Relaxed structures: F-43m InP(111)A on R-3m RbErS2(0001)

4 cells of InP(111)A on 4 of RbErS2(0001), with [10-1] along [1-210]; the film is strained by −3.9% and −3.9% in the plane and +2.5% along its normal. The learned potential PET-MAD placed the film on the substrate, for up to three pairs of terminations. DFT then relaxed up to 6 Å on each side of the interface, with the rest of the substrate held and the rest of the film rigid, and the same atoms of each slab alone.

The interface (12 Er, 28 In, 28 P, 12 Rb and 24 S atoms), relaxed in r2SCAN+rVV10:
104
Lattice="-7.9986 0 0 3.9993 -6.927 0 0 0 61.44" pbc="T T F"
Rb -2.022 -3.477 6.893
Rb -4.022 -0.013 6.893
S -4.001 -4.616 8.976
S -0.007 -4.62 8.956
S -6 -1.153 8.976
S -2.006 -1.156 8.956
Er 2.01 -5.767 10.435
Er 0.01 -2.304 10.435
Er -2.021 -5.783 10.469
Er -4.021 -2.319 10.469
S 0.009 -6.919 11.955
S -1.99 -3.455 11.955
S 1.985 -3.469 11.955
S -0.015 -0.006 11.955
Rb -3.999 -4.618 14.273
Rb 0 -4.618 14.273
Rb -5.999 -1.155 14.273
Rb -2 -1.155 14.273
S -2 -5.772 16.617
S 2 -5.772 16.617
S -3.999 -2.309 16.617
S 0 -2.309 16.617
Er -2 -3.463 18.077
Er 2 -3.463 18.077
Er -3.999 0 18.077
Er 0 0 18.077
S -3.999 -4.618 19.538
S 0 -4.618 19.538
S -5.999 -1.155 19.538
S -2 -1.155 19.538
Rb -2 -5.772 21.881
Rb 2 -5.772 21.881
Rb -3.999 -2.309 21.881
Rb 0 -2.309 21.881
S -3.993 -6.923 24.212
S -0.004 -6.918 24.228
S -1.994 -3.47 24.228
S 1.999 -3.462 24.222
Er -4.016 -4.63 25.698
Er 0.018 -4.604 25.707
Er -6.021 -1.158 25.699
Er -1.982 -1.142 25.678
S -4.012 -2.312 27.093
S -2.007 -5.771 27.158
S 2.012 -5.771 27.162
S 0.002 -2.293 27.164
Rb -2.075 -3.405 29.199
Rb -3.987 -0.081 29.191
In 2.43 -5.635 31.901
In 0.331 -1.956 31.896
In -1.957 -5.763 32.115
P -1.994 -1.124 32.082
P 0.224 -4.462 32.166
P -3.735 -4.047 32.205
P -5.323 -1.234 32.191
In -1.757 -1.005 34.673
In 0.241 -4.467 34.775
In -3.754 -4.444 34.767
In -5.715 -1.029 34.757
P -3.743 -6.787 35.675
P 0.274 -6.782 35.708
P -5.758 -3.323 35.726
P -1.748 -3.289 35.708
In -3.748 -6.768 38.25
In 0.251 -6.768 38.25
In -5.748 -3.305 38.25
In -1.749 -3.305 38.25
P -1.749 -5.614 39.197
P 2.251 -5.614 39.197
P -3.748 -2.15 39.197
P 0.251 -2.15 39.197
In -1.749 -5.614 41.734
In 2.251 -5.614 41.734
In -3.748 -2.15 41.734
In 0.251 -2.15 41.734
P -3.748 -4.459 42.682
P 0.251 -4.459 42.682
P -5.748 -0.996 42.682
P -1.749 -0.996 42.682
In -3.748 -4.459 45.219
In 0.251 -4.459 45.219
In -5.748 -0.996 45.219
In -1.749 -0.996 45.219
P -3.748 -6.768 46.166
P 0.251 -6.768 46.166
P -5.748 -3.305 46.166
P -1.749 -3.305 46.166
In -3.748 -6.768 48.703
In 0.251 -6.768 48.703
In -5.748 -3.305 48.703
In -1.749 -3.305 48.703
P -1.747 -5.611 49.59
P 2.25 -5.612 49.594
P 0.252 -2.153 49.592
P -3.747 -2.15 49.78
In -1.614 -5.535 52.106
In 2.123 -5.544 52.115
In 0.253 -2.3 52.111
In -3.741 -2.148 52.472
P -3.744 -4.566 53.121
P -5.835 -0.941 53.115
P -1.65 -0.945 53.134
P 0.253 -4.459 53.344
In -3.733 -6.767 54.516

The strained slab of F-43m InP(111)A alone (28 In and 28 P atoms), relaxed in r2SCAN+rVV10:
56
Lattice="-7.9986 0 0 3.9993 -6.927 0 0 0 35.84" pbc="T T F"
In -1.912 -5.73 6.689
In 2.405 -5.696 6.691
In 0.273 -1.946 6.688
P -3.752 -4.084 6.806
P -5.358 -1.217 6.795
P -2.07 -1.169 6.804
P 0.243 -4.451 6.904
In -3.741 -4.444 9.38
In -5.712 -1.013 9.373
In -1.756 -1.003 9.378
In 0.253 -4.456 9.488
P -3.731 -6.775 10.344
P 0.263 -6.781 10.386
P -5.727 -3.303 10.386
P -1.758 -3.295 10.386
In -3.75 -6.768 12.91
In 0.249 -6.768 12.91
In -5.75 -3.304 12.91
In -1.75 -3.304 12.91
P -1.751 -5.613 13.858
P 2.249 -5.613 13.858
P -3.75 -2.15 13.858
P 0.249 -2.15 13.858
In -1.75 -5.613 16.395
In 2.249 -5.613 16.395
In -3.75 -2.15 16.395
In 0.249 -2.15 16.395
P -3.75 -4.459 17.342
P 0.249 -4.459 17.342
P -5.75 -0.995 17.342
P -1.751 -0.995 17.342
In -3.75 -4.459 19.879
In 0.249 -4.459 19.879
In -5.75 -0.996 19.879
In -1.75 -0.996 19.879
P -3.75 -6.768 20.827
P 0.249 -6.768 20.827
P -5.75 -3.304 20.827
P -1.751 -3.304 20.827
In -3.75 -6.768 23.364
In 0.249 -6.768 23.364
In -5.75 -3.304 23.364
In -1.75 -3.304 23.364
P -1.749 -5.611 24.25
P 2.248 -5.612 24.255
P 0.25 -2.152 24.252
P -3.748 -2.15 24.441
In -1.616 -5.535 26.766
In 2.121 -5.544 26.775
In 0.251 -2.3 26.771
In -3.743 -2.148 27.132
P -3.746 -4.566 27.782
P -5.837 -0.941 27.776
P -1.652 -0.945 27.794
P 0.252 -4.459 28.005
In -3.735 -6.767 29.177

The interface (12 Er, 28 In, 28 P, 12 Rb and 24 S atoms), relaxed in r2SCAN+rVV10:
104
Lattice="-7.9986 0 0 3.9993 -6.927 0 0 0 64" pbc="T T F"
Rb -2.022 -3.477 7.338
Rb -4.022 -0.013 7.338
S -4.001 -4.616 9.422
S -0.007 -4.62 9.402
S -6 -1.153 9.422
S -2.006 -1.156 9.402
Er -2.021 -5.783 10.915
Er 2.01 -5.767 10.881
Er -4.021 -2.319 10.915
Er 0.01 -2.304 10.881
S 0.009 -6.919 12.401
S -1.99 -3.455 12.401
S 1.985 -3.469 12.4
S -0.015 -0.006 12.4
Rb -3.999 -4.618 14.719
Rb 0 -4.618 14.719
Rb -5.999 -1.155 14.719
Rb -2 -1.155 14.719
S -2 -5.772 17.062
S 2 -5.772 17.062
S -3.999 -2.309 17.062
S 0 -2.309 17.062
Er -2 -3.463 18.523
Er 2 -3.463 18.523
Er -3.999 0 18.523
Er 0 0 18.523
S -3.999 -4.618 19.984
S 0 -4.618 19.984
S -5.999 -1.155 19.984
S -2 -1.155 19.984
Rb -2 -5.772 22.327
Rb 2 -5.772 22.327
Rb -3.999 -2.309 22.327
Rb 0 -2.309 22.327
S -3.993 -6.922 24.663
S -5.991 -3.458 24.66
S -2.014 -3.469 24.661
S -4.01 -0.009 24.661
Er 0.01 -4.61 26.123
Er -1.99 -1.146 26.131
Er -4.023 -4.626 26.159
Er -6.021 -1.165 26.157
S -2.003 -5.768 27.575
S 1.985 -5.775 27.574
S -4.002 -2.305 27.593
S -0.011 -2.314 27.572
Rb -0.025 -6.899 29.72
Rb -1.985 -3.482 29.718
P -1.318 -5.361 32.674
In -3.142 -6.425 34.286
In 0.49 -6.401 34.325
In -1.307 -3.256 34.308
P -1.329 -0.739 34.951
In -5.277 -3.071 35.268
P -3.215 -4.273 35.634
P 0.628 -4.23 35.618
P -5.329 -0.678 35.611
In -1.321 -0.743 37.866
In -3.321 -4.208 38.144
In 0.677 -4.207 38.134
In -5.323 -0.743 38.129
P -1.323 -5.361 39.018
P 2.676 -5.361 39.018
P -3.323 -1.898 39.018
P 0.676 -1.898 39.018
In -1.323 -5.361 41.555
In 2.676 -5.361 41.555
In -3.323 -1.898 41.555
In 0.676 -1.898 41.555
P -3.323 -6.516 42.502
P 0.676 -6.516 42.502
P -5.323 -3.052 42.502
P -1.323 -3.052 42.502
In -3.323 -6.516 45.039
In 0.676 -6.516 45.039
In -5.323 -3.052 45.039
In -1.323 -3.052 45.039
P -3.323 -4.207 45.987
P 0.676 -4.207 45.987
P -5.323 -0.743 45.987
P -1.323 -0.743 45.987
In -3.323 -4.207 48.524
In 0.676 -4.207 48.524
In -5.323 -0.743 48.524
In -1.323 -0.743 48.524
P -1.323 -5.361 49.471
P 2.676 -5.361 49.471
P -3.323 -1.898 49.471
P 0.676 -1.898 49.471
In -1.322 -5.363 52.015
In 2.676 -5.354 52.011
In -3.33 -1.904 52.013
In 0.689 -1.905 52.012
P -5.319 -3.056 52.936
P -3.338 -6.528 52.97
P 0.695 -6.528 52.973
P -1.32 -3.034 52.971
In -3.008 -6.337 55.485
In 0.37 -6.341 55.494
In -1.323 -3.418 55.487
In -5.318 -3.054 55.478
P -3.38 -4.177 56.66
P 0.739 -4.172 56.657
P -5.324 -0.814 56.659

The strained slab of F-43m InP(111)A alone (28 In and 28 P atoms), relaxed in r2SCAN+rVV10:
56
Lattice="-7.9986 0 0 3.9993 -6.927 0 0 0 38.4" pbc="T T F"
P 2.67 -5.361 7.187
In -3.527 -6.402 8.831
In 0.866 -6.419 8.825
In -5.315 -3.27 8.825
P -5.333 -0.741 9.497
In -1.292 -3.075 9.82
P 0.775 -4.268 10.176
P -3.382 -4.238 10.153
P -1.329 -0.683 10.154
In -5.32 -0.751 12.362
In -3.321 -4.214 12.655
In 0.678 -4.214 12.669
In -1.322 -0.752 12.655
P -1.323 -5.369 13.542
P 2.677 -5.369 13.542
P -3.322 -1.905 13.542
P 0.677 -1.905 13.542
In -1.323 -5.369 16.079
In 2.677 -5.369 16.079
In -3.322 -1.905 16.079
In 0.677 -1.905 16.079
P -3.322 -6.523 17.026
P 0.677 -6.523 17.026
P -5.322 -3.06 17.026
P -1.323 -3.06 17.026
In -3.322 -6.523 19.564
In 0.677 -6.523 19.564
In -5.322 -3.06 19.564
In -1.323 -3.06 19.564
P -3.322 -4.214 20.511
P 0.677 -4.214 20.511
P -5.322 -0.751 20.511
P -1.323 -0.751 20.511
In -3.322 -4.214 23.048
In 0.677 -4.214 23.048
In -5.322 -0.751 23.048
In -1.323 -0.751 23.048
P -1.323 -5.369 23.996
P 2.677 -5.369 23.996
P -3.322 -1.905 23.996
P 0.677 -1.905 23.996
In -1.321 -5.37 26.54
In 2.677 -5.361 26.536
In -3.33 -1.912 26.537
In 0.69 -1.913 26.536
P -3.338 -6.535 27.494
P 0.696 -6.536 27.497
P -5.319 -3.063 27.461
P -1.32 -3.041 27.495
In -3.007 -6.344 30.01
In 0.371 -6.349 30.018
In -1.322 -3.426 30.011
In -5.317 -3.061 30.002
P -3.379 -4.184 31.184
P 0.74 -4.18 31.182
P -5.323 -0.822 31.183
